Relaxed structures: Mg2Al2S3Te2

Sheets with different numbers of (0001) layers were taken from layered Mg2Al2S3Te2, stacked as in the bulk. Indices refer to the conventional cell of the ordered crystal (P-3m1). Each sheet stands free in vacuum, and its atoms and in-plane lattice relaxed.

Mg2Al2S3Te2 (P-3m1), relaxed in rVV10 (our DFT code):
{"group": "P-3m1", "cell": {"a": 3.986, "c": 16.094}, "sites": [["Al", "2d", "1/3", "2/3", 0.6931], ["Mg", "2d", "1/3", "2/3", 0.0924], ["S", "1a", 0, 0, 0], ["S", "2d", "1/3", "2/3", 0.8292], ["Te", "2d", "1/3", "2/3", 0.3894]]}

Mg2Al2S3Te2 (P-3m1), relaxed in r2SCAN+D3(BJ) (our DFT code):
{"group": "P-3m1", "cell": {"a": 3.93, "c": 16.04}, "sites": [["Al", "2d", "1/3", "2/3", 0.6948], ["Mg", "2d", "1/3", "2/3", 0.0913], ["S", "1a", 0, 0, 0], ["S", "2d", "1/3", "2/3", 0.8298], ["Te", "2d", "1/3", "2/3", 0.3865]]}

Mg2Al2S3Te2 (P-3m1), relaxed in SCAN+rVV10 (VASP):
{"group": "P-3m1", "cell": {"a": 3.931, "c": 16.095}, "sites": [["Al", "2d", "1/3", "2/3", 0.6959], ["Mg", "2d", "1/3", "2/3", 0.0911], ["S", "1a", 0, 0, 0], ["S", "2d", "1/3", "2/3", 0.8303], ["Te", "2d", "1/3", "2/3", 0.3856]]}

Mg2Al2S3Te2 (P-3m1), relaxed in LDA (CP2K):
{"group": "P-3m1", "cell": {"a": 3.914, "c": 15.833}, "sites": [["Al", "2d", "1/3", "2/3", 0.6923], ["Mg", "2d", "1/3", "2/3", 0.0928], ["S", "1a", 0, 0, 0], ["S", "2d", "1/3", "2/3", 0.8288], ["Te", "2d", "1/3", "2/3", 0.39]]}

A sheet of Mg2Al2S3Te2 (P-3m1), 1 layer, relaxed in HSE06+D3 (VASP):
9
Lattice="3.93 0 0 -1.965 3.4034 0 0 0 25.5351" pbc="T T F"
Te 1.965 1.134 6.58
Al 0 2.269 7.885
S 0 2.269 10.049
Mg 1.965 1.134 11.305
S 0 0 12.768
Mg 0 2.269 14.23
S 1.965 1.134 15.486
Al 1.965 1.134 17.65
Te 0 2.269 18.955

A sheet of Mg2Al2S3Te2 (P-3m1), 1 layer, relaxed in rVV10 (our DFT code):
9
Lattice="3.9855 0 0 -1.9927 3.4515 0 0 0 25.5351" pbc="T T F"
Te 1.993 1.151 6.5
Al 0 2.301 7.826
S 0 2.301 10.017
Mg 1.993 1.151 11.28
S 0 0 12.768
Mg 0 2.301 14.255
S 1.993 1.151 15.518
Al 1.993 1.151 17.709
Te 0 2.301 19.035

A sheet of Mg2Al2S3Te2 (P-3m1), 1 layer, relaxed in r2SCAN+D3(BJ) (our DFT code):
9
Lattice="3.9334 0 0 -1.9667 3.4064 0 0 0 25.5351" pbc="T T F"
Te 1.967 1.135 6.568
Al 0 2.271 7.872
S 0 2.271 10.038
Mg 1.967 1.135 11.303
S 0 0 12.768
Mg 0 2.271 14.233
S 1.967 1.135 15.497
Al 1.967 1.135 17.663
Te 0 2.271 18.967

A sheet of Mg2Al2S3Te2 (P-3m1), 1 layer, relaxed in SCAN+rVV10 (VASP):
9
Lattice="3.9354 0 0 -1.9677 3.4081 0 0 0 25.5351" pbc="T T F"
Te 1.968 1.136 6.587
Al 0 2.272 7.894
S 0 2.272 10.058
Mg 1.968 1.136 11.31
S 0 0 12.768
Mg 0 2.272 14.225
S 1.968 1.136 15.477
Al 1.968 1.136 17.641
Te 0 2.272 18.948

A sheet of Mg2Al2S3Te2 (P-3m1), 1 layer, relaxed in LDA (CP2K):
9
Lattice="3.9137 0 0 -1.9569 3.3894 0 0 0 25.5351" pbc="T T F"
Te 1.957 1.13 6.603
Al 0 2.26 7.902
S 0 2.26 10.063
Mg 1.957 1.13 11.309
S 0 0 12.768
Mg 0 2.26 14.226
S 1.957 1.13 15.472
Al 1.957 1.13 17.633
Te 0 2.26 18.932

A sheet of Mg2Al2S3Te2 (P-3m1), 2 layers, relaxed in HSE06+D3 (VASP):
18
Lattice="3.9297 0 0 -1.9648 3.4032 0 0 0 41.6296" pbc="T T F"
Te 1.965 1.134 6.589
Al 0 2.269 7.895
S 0 2.269 10.058
Mg 1.965 1.134 11.314
S 0 0 12.775
Mg 0 2.269 14.236
S 1.965 1.134 15.49
Al 1.965 1.134 17.653
Te 0 2.269 18.955
Te 1.965 1.134 22.674
Al 0 2.269 23.977
S 0 2.269 26.14
Mg 1.965 1.134 27.394
S 0 0 28.854
Mg 0 2.269 30.316
S 1.965 1.134 31.571
Al 1.965 1.134 33.735
Te 0 2.269 35.041

A sheet of Mg2Al2S3Te2 (P-3m1), 2 layers, relaxed in rVV10 (our DFT code):
18
Lattice="3.9856 0 0 -1.9928 3.4516 0 0 0 41.6296" pbc="T T F"
Te 1.993 1.151 6.499
Al 0 2.301 7.825
S 0 2.301 10.016
Mg 1.993 1.151 11.279
S 0 0 12.766
Mg 0 2.301 14.254
S 1.993 1.151 15.516
Al 1.993 1.151 17.707
Te 0 2.301 19.034
Te 1.993 1.151 22.595
Al 0 2.301 23.923
S 0 2.301 26.114
Mg 1.993 1.151 27.376
S 0 0 28.863
Mg 0 2.301 30.351
S 1.993 1.151 31.614
Al 1.993 1.151 33.805
Te 0 2.301 35.13

A sheet of Mg2Al2S3Te2 (P-3m1), 2 layers, relaxed in r2SCAN+D3(BJ) (our DFT code):
18
Lattice="3.9315 0 0 -1.9658 3.4048 0 0 0 41.6296" pbc="T T F"
Te 1.966 1.135 6.583
Al 0 2.27 7.887
S 0 2.27 10.053
Mg 1.966 1.135 11.318
S 0 0 12.784
Mg 0 2.27 14.249
S 1.966 1.135 15.513
Al 1.966 1.135 17.679
Te 0 2.27 18.983
Te 1.966 1.135 22.646
Al 0 2.27 23.95
S 0 2.27 26.116
Mg 1.966 1.135 27.381
S 0 0 28.846
Mg 0 2.27 30.311
S 1.966 1.135 31.576
Al 1.966 1.135 33.742
Te 0 2.27 35.047

A sheet of Mg2Al2S3Te2 (P-3m1), 2 layers, relaxed in SCAN+rVV10 (VASP):
18
Lattice="3.933 0 0 -1.9665 3.4061 0 0 0 41.6296" pbc="T T F"
Te 1.967 1.135 6.568
Al 0 2.271 7.877
S 0 2.271 10.041
Mg 1.967 1.135 11.302
S 0 0 12.766
Mg 0 2.271 14.231
S 1.967 1.135 15.491
Al 1.967 1.135 17.655
Te 0 2.271 18.966
Te 1.967 1.135 22.664
Al 0 2.271 23.974
S 0 2.271 26.139
Mg 1.967 1.135 27.399
S 0 0 28.863
Mg 0 2.271 30.328
S 1.967 1.135 31.588
Al 1.967 1.135 33.753
Te 0 2.271 35.061
